Relaxed structures from a DFT study of an O vacancy near the interface of SiO2 on Si0.75Ge0.25(001) strained to Si

They can include metastable forms and reference structures, such as a clean host or a free molecule. Learned potentials proposed many of the starting structures, and made any amorphous part.

A reaction's end (Ge20H8O69Si113), relaxed in r2SCAN:
210
Lattice="10.8886 0 0 0 10.8886 0 0.5327 0.1803 30.2467" pbc="T T T"
O 8.334 2.711 0.245
O 2.823 8.197 0.153
Si 4.394 4.123 0.623
Si 1.662 7.105 0.596
Si 3.944 9.32 0.626
Si 1.289 1.276 0.702
Si 9.145 9.112 0.739
Si 7.252 1.571 0.757
Si 9.452 3.783 0.823
Si 7.458 7.383 0.758
Si 2.812 5.417 1.848
Si 5.585 8.202 1.942
Si 2.831 0.036 1.969
Si 5.676 2.771 2.04
Si 8.327 5.524 1.96
Si 0.096 8.205 1.962
Si 8.289 10.852 2.092
Si 0.054 2.609 2.167
Si 4.219 1.4 3.323
Si 1.504 4.067 3.318
Si 4.208 6.773 3.259
Si 1.473 9.549 3.342
Si 7 4.147 3.388
Si 9.703 6.803 3.373
Si 6.855 9.548 3.409
Si 9.618 1.277 3.511
Si 2.877 2.752 4.71
Ge 5.536 5.439 4.742
Si 2.872 8.164 4.656
Si 8.298 8.179 4.711
Si 8.311 2.749 4.774
Ge 0.139 5.403 4.761
Ge 0.124 10.815 4.838
Ge 5.508 10.904 4.791
Ge 1.538 6.822 6.133
Ge 6.945 6.829 6.148
Si 4.155 9.489 6.145
Ge 1.521 1.384 6.152
Ge 6.934 1.4 6.177
Si 9.661 4.048 6.18
Si 4.193 4.067 6.155
Si 9.613 9.467 6.19
Si 2.87 5.429 7.544
Si 8.301 5.415 7.526
Si 11.003 8.14 7.533
Si 5.541 8.177 7.536
Si 2.841 10.858 7.537
Si 8.293 10.87 7.549
Si 5.546 2.743 7.551
Si 11.013 2.709 7.561
Si 9.638 1.35 8.925
Si 4.186 1.363 8.876
Si 1.515 4.049 8.899
Si 6.945 4.066 8.906
Si 4.202 6.808 8.921
Si 9.651 6.775 8.886
Si 1.474 9.496 8.895
Si 6.919 9.516 8.902
Si 8.294 8.139 10.233
Si 2.879 2.714 10.28
Si 8.291 2.722 10.298
Ge 5.571 5.415 10.308
Ge 11.002 5.384 10.274
Si 2.841 8.177 10.284
Ge 10.989 10.834 10.311
Ge 5.524 10.889 10.276
Ge 1.535 1.34 11.693
Ge 6.889 1.389 11.718
Si 4.216 4.036 11.711
Si 9.65 4.042 11.702
Ge 1.501 6.769 11.69
Ge 6.977 6.807 11.716
Si 9.59 9.446 11.669
Si 4.168 9.537 11.685
Si 11.024 2.691 13.042
Si 10.921 8.07 13.042
Si 5.553 8.214 13.014
Si 8.21 10.791 13.011
Si 2.908 5.409 13.076
Si 8.337 5.399 13.113
Si 2.864 10.861 13.144
Si 5.53 2.745 13.187
Si 9.603 1.262 14.257
Si 1.434 9.386 14.334
Si 1.532 4.034 14.394
Si 4.27 6.857 14.388
Si 6.98 4.102 14.521
Si 9.619 6.77 14.545
Si 6.86 9.502 14.468
Si 4.189 1.356 14.585
Si 10.901 10.716 15.572
Si 8.36 2.603 15.722
Si 2.818 8.115 15.739
Ge 11.086 5.372 15.839
Si 2.994 2.925 15.899
Ge 5.792 5.735 15.857
Si 8.21 8.174 15.864
Ge 5.559 10.859 15.988
O 1.07 0.84 16.313
Si 10.067 3.576 16.985
Si 4.24 4.509 17.002
Si 1.838 6.506 17.141
Si 9.438 9.7 17.078
Si 7.322 1.096 17.198
Si 3.95 9.526 17.2
Si 0.807 1.98 17.434
O 2.311 2.61 17.418
Ge 6.853 7.18 17.614
O 3.078 5.527 17.673
O 8.418 10.855 17.666
H 2.981 10.471 17.821
O 5.069 3.773 18.201
H 9.67 3.933 18.358
O 10.093 8.921 18.364
O 6.909 1.937 18.534
O 1.178 7.13 18.498
O 11.209 1.219 18.773
Si 5.25 8.535 18.87
Si 6.367 3.361 19.073
O 7.566 4.457 19.096
O 9.629 6.394 19.148
Si 10.681 7.639 19.168
H 3.766 5.759 19.338
Si 8.047 6.001 19.368
O 5.954 9.953 19.434
O 4.431 5.771 20.052
Si 10.946 1.3 20.36
O 5.854 3.169 20.582
H 4.268 4.959 20.555
O 9.361 1.297 20.748
O 11.041 8.16 20.658
O 0.744 2.674 20.845
Si 5.641 10.491 20.94
O 4.611 0.856 20.992
O 7.851 6.276 20.966
O 0.694 10.825 20.977
Si 4.635 7.717 21.127
O 3.32 3.132 21.198
Si 4.733 2.396 21.449
O 7.021 0.167 21.552
O 1.653 5.088 21.562
O 3.091 7.414 21.623
Si 10.894 9.484 21.583
Si 1.818 3.466 21.746
O 4.962 9.252 21.721
Si 8.589 0.337 21.819
O 9.303 9.771 21.759
O 5.615 6.82 22.084
Si 7.051 6.17 22.377
Si 2.402 6.22 22.468
O 6.95 4.62 22.868
O 5.215 2.568 22.982
O 0.683 9.242 23.018
O 1.558 2.943 23.245
O 8.764 0.975 23.287
O 3.531 5.375 23.285
O 1.404 6.805 23.587
O 7.764 7.001 23.576
Si 6.197 3.548 23.827
H 1.963 3.378 24.004
Si 0.679 8.121 24.173
O 10.074 7.711 24.556
Si 8.092 1.244 24.723
O 7.216 2.607 24.654
Si 3.91 5.186 24.839
O 5.304 4.38 24.891
Si 8.599 7.24 24.939
O 7.176 10.847 25.143
O 2.703 4.286 25.473
O 1.413 8.693 25.475
O 4.043 6.615 25.56
O 9.313 1.471 25.758
O 8.683 5.835 25.761
O 7.97 8.411 25.878
O 5.445 8.859 25.947
Si 6.888 9.591 26.138
H 2.854 10.664 26.136
O 0.754 2.733 26.363
Si 4.549 7.696 26.653
Si 2.164 9.484 26.666
Si 2.033 3.622 26.794
Si 10.16 2.269 26.87
O 9.358 3.64 27.226
Si 8.966 5.218 27.232
O 3.257 8.438 27.294
O 3.138 2.681 27.5
O 5.322 4.18 27.645
O 6.93 10.213 27.643
O 1.635 4.822 27.792
O 5.411 6.864 27.758
O 1.081 9.971 27.772
O 10.188 6.062 27.914
O 5.358 1.468 27.969
O 10.37 1.223 28.099
O 7.616 5.394 28.096
Si 4.571 2.857 28.223
Si 6.028 5.478 28.336
Si 6.151 0.256 28.713
Si 0.584 5.557 28.773
Si 11.021 10.788 28.794
O 9.905 9.774 29.407
O 1.385 6.754 29.506
O 5.108 10.211 29.534
H 7.702 7.339 29.57
O 7.22 0.96 29.692
O 4.394 3.156 29.809
O 10.919 4.474 29.831
O 5.749 5.395 29.939
H 2.349 2.394 29.953
O 0.962 0.343 30.105

A reaction's end (Ge20H8O69Si113), relaxed in r2SCAN:
210
Lattice="10.8886 0 0 0 10.8886 0 0.5327 0.1803 30.2467" pbc="T T T"
O 8.34 2.692 0.238
O 2.825 8.181 0.162
Si 4.42 4.081 0.65
Si 1.677 7.077 0.602
Si 3.944 9.305 0.632
Si 1.286 1.26 0.699
Si 7.458 7.358 0.742
Si 9.157 9.076 0.738
Si 7.265 1.546 0.755
Si 9.458 3.747 0.848
Si 2.823 5.39 1.844
Si 8.329 5.509 1.95
Si 5.589 8.187 1.931
Si 2.831 0.031 1.963
Si 0.105 8.184 1.96
Si 5.701 2.748 2.058
Si 8.303 10.829 2.081
Si 0.046 2.568 2.186
Si 4.204 6.766 3.247
Si 4.213 1.4 3.315
Si 1.496 4.056 3.305
Si 1.467 9.55 3.33
Si 7.005 4.148 3.388
Si 9.696 6.798 3.363
Si 6.851 9.544 3.39
Si 9.603 1.257 3.522
Si 2.866 8.169 4.633
Si 2.873 2.76 4.698
Ge 0.136 5.405 4.74
Ge 5.534 5.445 4.729
Si 8.292 8.186 4.694
Si 8.308 2.754 4.768
Ge 0.122 10.811 4.834
Ge 5.506 10.909 4.767
Ge 1.507 1.404 6.132
Si 4.179 4.088 6.139
Ge 1.522 6.841 6.105
Ge 6.931 6.85 6.127
Si 4.141 9.511 6.111
Ge 6.915 1.419 6.155
Si 9.652 4.067 6.16
Si 9.595 9.481 6.177
Si 11.002 2.74 7.535
Si 5.534 2.769 7.528
Si 8.291 5.442 7.495
Si 2.854 5.464 7.517
Si 5.525 8.214 7.498
Si 10.99 8.16 7.51
Si 2.834 10.884 7.504
Si 8.277 10.901 7.523
Si 4.163 1.399 8.843
Si 9.616 1.394 8.889
Si 1.491 4.094 8.867
Si 6.93 4.106 8.87
Si 9.629 6.807 8.858
Si 4.178 6.865 8.878
Si 1.46 9.533 8.855
Si 6.889 9.559 8.865
Si 2.861 2.768 10.233
Ge 5.555 5.484 10.241
Si 8.268 8.188 10.182
Ge 5.498 10.933 10.244
Si 8.277 2.774 10.265
Ge 10.979 5.426 10.25
Si 2.819 8.226 10.255
Ge 10.979 10.885 10.253
Ge 1.503 1.407 11.635
Si 4.187 4.133 11.629
Si 9.568 9.509 11.591
Ge 6.855 1.455 11.668
Si 9.623 4.098 11.684
Ge 1.466 6.831 11.658
Ge 6.947 6.868 11.665
Si 4.131 9.6 11.659
Si 8.205 10.859 12.927
Si 11.009 2.744 13.011
Si 2.874 5.466 13.03
Si 10.872 8.146 12.983
Si 5.521 8.265 12.968
Si 5.507 2.873 13.087
Si 8.304 5.479 13.074
Si 2.82 10.952 13.097
Si 9.571 1.321 14.207
Si 4.224 6.914 14.34
Si 1.357 9.483 14.269
Si 1.513 4.093 14.369
Si 6.87 9.566 14.363
Si 4.145 1.537 14.459
Si 6.942 4.186 14.474
Si 9.584 6.854 14.503
Si 2.754 8.216 15.631
Si 10.834 10.787 15.564
Ge 5.614 0.192 15.711
Si 8.367 2.714 15.651
Ge 11.065 5.457 15.777
Ge 5.714 5.769 15.831
Si 8.173 8.251 15.831
Si 2.969 3.024 15.919
O 0.975 0.957 16.277
Si 3.923 9.853 16.773
Si 10.036 3.685 16.973
Si 7.274 1.246 17.089
Si 4.149 4.642 17.077
Si 1.772 6.639 17.091
Si 9.348 9.798 17.083
Si 0.754 2.053 17.448
O 2.267 2.662 17.418
Ge 6.769 7.248 17.54
H 2.997 10.766 17.494
O 8.312 10.972 17.617
O 3.004 5.697 17.663
H 9.532 4.085 18.3
O 6.745 2.109 18.361
O 4.914 4.035 18.386
O 0.987 7.225 18.389
Si 5.113 8.794 18.355
O 9.927 9.032 18.42
O 11.202 1.24 18.776
Si 6.234 3.447 19.115
Si 10.533 7.706 19.147
H 4.066 8.111 19.148
O 7.432 4.547 19.2
O 9.439 6.497 19.182
O 5.797 9.973 19.295
Si 7.859 6.107 19.45
H 4.304 6.221 19.731
O 5.028 6.378 20.348
Si 10.922 1.213 20.365
O 5.796 3.001 20.588
O 11.007 8.126 20.634
O 9.329 1.128 20.704
O 0.661 2.572 20.948
Si 5.627 10.308 20.87
O 0.707 10.746 20.968
O 7.68 6.384 21.056
O 4.646 0.669 21.182
O 3.253 2.867 21.33
O 7.064 10.736 21.444
Si 4.724 2.255 21.531
O 5.034 8.951 21.522
Si 4.703 7.371 21.614
Si 10.944 9.406 21.618
O 1.624 4.923 21.682
Si 8.575 0.201 21.813
Si 1.78 3.294 21.854
O 3.114 7.221 21.908
O 9.381 9.694 21.931
Si 2.339 6.006 22.649
Si 7.161 6.123 22.577
O 5.688 6.785 22.757
O 7.103 4.537 22.948
O 5.283 2.522 23.03
O 0.813 9.082 22.993
O 8.624 0.971 23.224
O 1.484 2.797 23.36
O 3.487 5.157 23.409
O 8.111 6.923 23.608
O 1.333 6.632 23.742
Si 6.271 3.488 23.88
H 1.974 3.173 24.099
Si 0.794 8.074 24.249
Si 8.096 1.169 24.729
O 7.226 2.532 24.764
O 10.216 7.84 24.84
O 5.408 4.36 24.936
Si 3.965 5.066 24.941
Si 8.76 7.216 25.053
O 7.221 10.747 25.157
O 1.685 8.726 25.408
O 2.818 4.118 25.592
O 4.034 6.522 25.623
O 9.377 1.386 25.695
O 8.814 5.781 25.814
O 5.462 8.782 25.945
O 7.975 8.315 25.954
Si 6.905 9.51 26.166
H 3.003 10.672 26.32
O 0.792 2.635 26.385
Si 4.581 7.622 26.681
Si 2.28 9.46 26.718
Si 10.186 2.175 26.846
Si 2.054 3.512 26.876
O 9.395 3.543 27.228
Si 9.003 5.119 27.274
O 3.322 8.377 27.367
O 3.106 2.561 27.643
O 5.258 4.134 27.671
O 1.099 9.883 27.749
O 6.932 10.151 27.661
O 1.63 4.751 27.812
O 5.473 6.805 27.769
O 5.394 1.431 27.963
O 10.18 5.975 28.012
O 10.363 1.123 28.07
O 7.617 5.257 28.084
Si 4.573 2.786 28.276
Si 6.039 5.401 28.345
Si 6.165 0.215 28.72
Si 0.611 5.491 28.819
Si 11.053 10.718 28.775
O 9.943 9.714 29.407
O 1.413 6.709 29.512
O 5.103 10.194 29.538
H 7.704 7.31 29.553
O 7.234 0.921 29.698
O 4.45 3.072 29.866
O 10.987 4.409 29.895
O 5.773 5.339 29.95
H 2.336 2.429 29.999
O 1.011 0.32 30.057

A reaction's end (Ge20H8O69Si113), relaxed in HSE06:
210
Lattice="10.8886 0 0 0 10.8886 0 0.5327 0.1803 30.2467" pbc="T T T"
O 2.832 8.192 0.179
O 8.334 2.714 0.274
Si 4.407 4.131 0.632
Si 1.673 7.1 0.615
Si 3.951 9.316 0.648
Si 1.297 1.27 0.718
Si 7.254 1.571 0.774
Si 9.454 3.782 0.846
Si 7.473 7.383 0.786
Si 9.159 9.116 0.757
Si 2.829 5.42 1.865
Si 2.828 0.025 1.987
Si 8.332 5.522 1.984
Si 0.104 8.2 1.977
Si 5.594 8.201 1.959
Si 5.677 2.77 2.051
Si 8.295 10.852 2.105
Si 0.061 2.604 2.178
Si 4.218 1.398 3.33
Si 1.514 4.064 3.324
Si 4.216 6.775 3.274
Si 7.002 4.144 3.4
Si 9.709 6.803 3.387
Si 1.478 9.541 3.358
Si 6.863 9.547 3.419
Si 9.622 1.277 3.522
Si 2.881 2.751 4.716
Si 2.878 8.162 4.667
Si 8.303 8.18 4.718
Si 8.315 2.749 4.781
Ge 0.148 5.4 4.766
Ge 5.54 5.437 4.752
Ge 0.126 10.812 4.846
Ge 5.511 10.904 4.796
Ge 1.544 6.819 6.14
Ge 1.524 1.384 6.157
Ge 6.938 1.399 6.182
Si 9.666 4.047 6.184
Si 4.196 4.065 6.162
Ge 6.95 6.829 6.155
Si 4.16 9.489 6.151
Si 9.614 9.466 6.197
Si 2.874 5.427 7.549
Si 8.307 5.413 7.527
Si 11.005 8.138 7.534
Si 5.544 8.178 7.539
Si 2.846 10.857 7.539
Si 5.549 2.743 7.553
Si 11.014 2.709 7.564
Si 8.296 10.869 7.552
Si 4.189 1.363 8.874
Si 9.638 1.351 8.923
Si 1.517 4.048 8.898
Si 6.95 4.065 8.903
Si 4.204 6.81 8.921
Si 9.653 6.775 8.884
Si 1.477 9.495 8.892
Si 6.922 9.516 8.901
Si 8.297 8.139 10.227
Si 2.882 2.713 10.273
Si 8.292 2.722 10.294
Ge 5.574 5.414 10.301
Ge 11.005 5.385 10.271
Si 2.842 8.177 10.281
Ge 10.99 10.833 10.304
Ge 5.527 10.89 10.273
Ge 1.538 1.339 11.684
Ge 6.89 1.39 11.718
Si 4.217 4.035 11.701
Si 9.649 4.043 11.693
Ge 1.503 6.771 11.689
Ge 6.978 6.809 11.708
Si 9.591 9.444 11.661
Si 4.166 9.539 11.677
Si 11.024 2.692 13.026
Si 10.92 8.076 13.037
Si 5.55 8.215 13.001
Si 8.214 10.786 13.003
Si 2.913 5.407 13.066
Si 8.337 5.399 13.101
Si 2.864 10.861 13.136
Si 5.526 2.746 13.179
Si 9.609 1.262 14.24
Si 1.436 9.391 14.328
Si 1.531 4.032 14.374
Si 4.269 6.858 14.373
Si 6.976 4.105 14.503
Si 9.612 6.775 14.529
Si 6.856 9.499 14.452
Si 4.184 1.357 14.575
Si 10.896 10.717 15.563
Si 8.358 2.601 15.689
Si 2.821 8.114 15.725
Ge 11.084 5.374 15.807
Ge 5.791 5.738 15.842
Si 8.194 8.166 15.849
Si 2.982 2.924 15.886
Ge 5.556 10.854 15.97
O 1.051 0.825 16.338
Si 10.058 3.581 16.949
Si 4.231 4.512 16.983
Si 9.422 9.696 17.049
Si 1.832 6.505 17.117
Si 7.32 1.1 17.167
Si 3.955 9.519 17.189
Si 0.792 1.99 17.429
O 2.295 2.615 17.398
Ge 6.847 7.174 17.61
O 8.412 10.858 17.632
O 3.072 5.532 17.652
H 2.985 10.465 17.803
O 5.07 3.787 18.178
H 9.641 3.958 18.31
O 10.078 8.912 18.328
O 6.906 1.952 18.493
O 1.16 7.13 18.465
O 11.192 1.273 18.786
Si 5.242 8.531 18.868
Si 6.359 3.362 19.055
O 7.557 4.457 19.102
O 9.621 6.399 19.145
Si 10.671 7.644 19.142
H 3.756 5.778 19.311
Si 8.045 5.997 19.373
O 5.939 9.945 19.435
O 4.406 5.785 20.034
Si 10.934 1.317 20.372
H 4.253 4.963 20.517
O 5.83 3.151 20.553
O 11.042 8.18 20.622
O 9.353 1.299 20.766
O 0.727 2.679 20.885
Si 5.635 10.476 20.942
O 4.609 0.841 21.003
O 7.86 6.268 20.97
O 0.689 10.836 20.96
Si 4.63 7.704 21.12
O 3.307 3.115 21.207
Si 4.725 2.384 21.441
O 7.021 0.14 21.549
O 1.653 5.079 21.594
O 3.093 7.401 21.628
Si 10.898 9.492 21.561
O 4.957 9.236 21.716
O 9.31 9.769 21.749
Si 8.584 0.325 21.823
Si 1.817 3.46 21.773
O 5.622 6.812 22.065
Si 7.054 6.166 22.377
Si 2.401 6.22 22.485
O 6.943 4.619 22.869
O 5.22 2.566 22.966
O 0.695 9.244 22.988
O 8.751 0.948 23.295
O 1.573 2.934 23.271
O 3.526 5.383 23.307
O 1.401 6.818 23.593
O 7.757 6.991 23.583
Si 6.193 3.542 23.819
H 1.968 3.378 24.027
Si 0.675 8.14 24.158
O 10.064 7.743 24.528
O 7.213 2.601 24.64
Si 8.088 1.242 24.727
O 5.295 4.358 24.888
Si 3.912 5.18 24.853
Si 8.604 7.253 24.935
O 7.173 10.856 25.172
O 2.701 4.293 25.492
O 1.398 8.722 25.46
O 4.067 6.605 25.57
O 9.313 1.49 25.75
O 8.72 5.859 25.767
O 7.969 8.42 25.873
O 5.449 8.856 25.972
H 2.858 10.667 26.142
Si 6.887 9.595 26.156
O 0.761 2.731 26.379
Si 4.548 7.692 26.664
Si 2.156 9.488 26.659
Si 2.035 3.623 26.81
Si 10.161 2.274 26.869
O 9.367 3.65 27.223
Si 8.978 5.228 27.234
O 3.242 8.43 27.276
O 3.147 2.691 27.512
O 5.34 4.174 27.657
O 6.923 10.213 27.661
O 1.628 4.812 27.812
O 5.396 6.859 27.778
O 1.078 9.973 27.768
O 10.194 6.06 27.939
O 5.354 1.468 28
O 10.36 1.214 28.087
O 7.618 5.412 28.079
Si 4.577 2.863 28.238
Si 6.035 5.479 28.342
Si 6.152 0.257 28.735
Si 0.587 5.551 28.796
Si 11.023 10.792 28.792
O 9.922 9.778 29.428
O 1.397 6.737 29.532
H 7.723 7.328 29.6
O 5.118 10.213 29.564
O 7.221 0.963 29.71
O 4.391 3.176 29.818
O 10.917 4.478 29.858
O 5.772 5.389 29.945
H 2.393 2.393 29.998
O 0.973 0.366 30.088

A reaction's end (Ge20H8O69Si113), relaxed in HSE06:
210
Lattice="10.8886 0 0 0 10.8886 0 0.5327 0.1803 30.2467" pbc="T T T"
O 2.834 8.177 0.19
O 8.337 2.697 0.272
Si 1.687 7.074 0.623
Si 1.292 1.253 0.711
Si 4.429 4.089 0.661
Si 3.952 9.301 0.656
Si 7.268 1.546 0.777
Si 7.47 7.361 0.774
Si 9.17 9.079 0.759
Si 9.458 3.748 0.876
Si 2.838 5.394 1.863
Si 2.829 0.022 1.979
Si 8.332 5.509 1.978
Si 0.112 8.179 1.977
Si 5.597 8.185 1.953
Si 5.7 2.746 2.07
Si 8.309 10.829 2.097
Si 0.055 2.564 2.196
Si 4.212 1.398 3.324
Si 1.506 4.053 3.312
Si 4.212 6.768 3.265
Si 1.472 9.543 3.346
Si 7.005 4.144 3.401
Si 9.701 6.799 3.379
Si 6.86 9.544 3.403
Si 9.61 1.258 3.534
Si 2.873 8.168 4.645
Si 2.878 2.759 4.706
Ge 0.144 5.401 4.747
Ge 5.537 5.443 4.743
Si 8.299 8.187 4.703
Si 8.313 2.753 4.774
Ge 0.126 10.808 4.845
Ge 5.51 10.909 4.774
Ge 1.511 1.404 6.139
Si 4.181 4.086 6.148
Ge 1.528 6.838 6.112
Ge 6.936 6.85 6.135
Si 4.146 9.51 6.118
Ge 6.919 1.418 6.161
Si 9.657 4.065 6.164
Si 9.598 9.478 6.186
Si 11.004 2.74 7.539
Si 5.538 2.768 7.531
Si 8.298 5.439 7.497
Si 2.859 5.461 7.523
Si 5.529 8.215 7.502
Si 10.994 8.157 7.513
Si 2.839 10.882 7.507
Si 8.281 10.899 7.526
Si 4.168 1.398 8.842
Si 9.617 1.394 8.888
Si 1.494 4.092 8.867
Si 6.935 4.103 8.868
Si 9.633 6.805 8.856
Si 4.181 6.866 8.878
Si 1.465 9.53 8.852
Si 6.894 9.557 8.865
Si 2.866 2.766 10.227
Ge 10.983 5.427 10.247
Ge 5.56 5.483 10.234
Si 8.272 8.186 10.177
Ge 5.502 10.933 10.241
Ge 10.983 10.883 10.246
Si 8.279 2.772 10.262
Si 2.821 8.225 10.252
Ge 1.508 1.404 11.627
Si 4.189 4.132 11.619
Si 9.571 9.507 11.582
Ge 6.857 1.455 11.668
Si 9.623 4.097 11.676
Ge 1.468 6.832 11.657
Ge 6.949 6.868 11.658
Si 4.13 9.6 11.651
Si 8.21 10.854 12.918
Si 11.01 2.744 12.995
Si 2.88 5.463 13.02
Si 10.872 8.151 12.977
Si 5.518 8.265 12.955
Si 5.504 2.874 13.078
Si 8.306 5.478 13.062
Si 2.823 10.949 13.09
Si 9.578 1.321 14.191
Si 1.513 4.089 14.349
Si 4.224 6.915 14.326
Si 1.361 9.487 14.262
Si 6.869 9.562 14.345
Si 4.141 1.538 14.447
Si 6.941 4.188 14.457
Si 9.579 6.858 14.486
Si 8.369 2.713 15.623
Si 2.759 8.216 15.618
Si 10.829 10.786 15.552
Ge 5.617 0.192 15.69
Ge 11.067 5.459 15.745
Ge 5.716 5.772 15.813
Si 8.157 8.241 15.815
Si 2.958 3.021 15.904
O 0.955 0.938 16.302
Si 3.93 9.854 16.758
Si 10.032 3.692 16.939
Si 7.278 1.249 17.064
Si 4.144 4.64 17.051
Si 1.771 6.636 17.068
Si 9.335 9.79 17.053
Si 0.741 2.062 17.443
O 2.254 2.662 17.396
Ge 6.762 7.242 17.535
H 3 10.772 17.464
O 3.001 5.694 17.634
O 8.312 10.972 17.584
O 6.749 2.118 18.33
H 9.514 4.106 18.255
O 4.92 4.037 18.351
O 0.975 7.214 18.361
Si 5.107 8.795 18.35
O 9.923 9.02 18.379
O 11.182 1.294 18.791
Si 6.23 3.446 19.091
Si 10.529 7.706 19.121
H 4.043 8.122 19.131
O 7.426 4.545 19.194
O 9.432 6.503 19.181
O 5.794 9.96 19.301
Si 7.857 6.102 19.451
H 4.325 6.262 19.715
O 5.046 6.423 20.328
Si 10.906 1.236 20.376
O 5.771 2.997 20.554
O 11.016 8.145 20.596
O 9.316 1.145 20.722
Si 5.619 10.31 20.869
O 0.644 2.582 20.982
O 0.692 10.762 20.954
O 7.689 6.366 21.059
O 4.636 0.67 21.164
O 3.239 2.865 21.331
O 7.052 10.745 21.446
Si 4.712 2.254 21.51
O 5.02 8.965 21.534
Si 4.708 7.383 21.611
Si 10.935 9.415 21.589
O 1.619 4.921 21.709
Si 8.567 0.195 21.811
Si 1.776 3.294 21.874
O 3.123 7.207 21.898
O 9.368 9.685 21.885
Si 7.162 6.12 22.577
Si 2.341 6.013 22.658
O 5.696 6.792 22.744
O 5.283 2.52 23.001
O 7.087 4.538 22.954
O 0.794 9.092 22.968
O 8.633 0.921 23.241
O 1.498 2.791 23.378
O 3.481 5.168 23.427
O 8.106 6.91 23.618
O 1.341 6.661 23.74
Si 6.26 3.476 23.868
H 1.979 3.177 24.115
Si 0.785 8.099 24.233
Si 8.098 1.162 24.734
O 7.223 2.518 24.735
O 10.21 7.854 24.821
O 5.385 4.32 24.935
Si 3.963 5.061 24.953
Si 8.762 7.222 25.054
O 7.221 10.754 25.19
O 1.666 8.766 25.389
O 2.8 4.139 25.61
O 4.067 6.513 25.63
O 9.374 1.407 25.696
O 8.838 5.798 25.827
O 7.978 8.322 25.953
O 5.469 8.78 25.977
Si 6.909 9.512 26.189
H 3.006 10.676 26.33
O 0.794 2.638 26.412
Si 4.582 7.617 26.694
Si 2.271 9.466 26.711
Si 10.183 2.18 26.854
Si 2.056 3.516 26.895
O 9.395 3.55 27.234
Si 9.014 5.128 27.283
O 3.302 8.365 27.345
O 3.125 2.571 27.643
O 5.29 4.127 27.687
O 1.097 9.886 27.749
O 6.931 10.15 27.684
O 5.457 6.801 27.794
O 1.636 4.736 27.851
O 5.394 1.429 27.999
O 10.195 5.97 28.026
O 10.351 1.112 28.065
O 7.626 5.284 28.083
Si 4.584 2.792 28.291
Si 6.05 5.404 28.359
Si 6.171 0.214 28.746
Si 0.616 5.487 28.845
Si 11.053 10.719 28.777
O 9.957 9.713 29.429
O 1.423 6.698 29.54
H 7.72 7.305 29.588
O 5.118 10.193 29.571
O 7.239 0.921 29.721
O 4.441 3.095 29.875
O 10.979 4.421 29.926
O 1.015 0.337 30.048
H 2.371 2.419 30.027
O 5.793 5.335 29.962
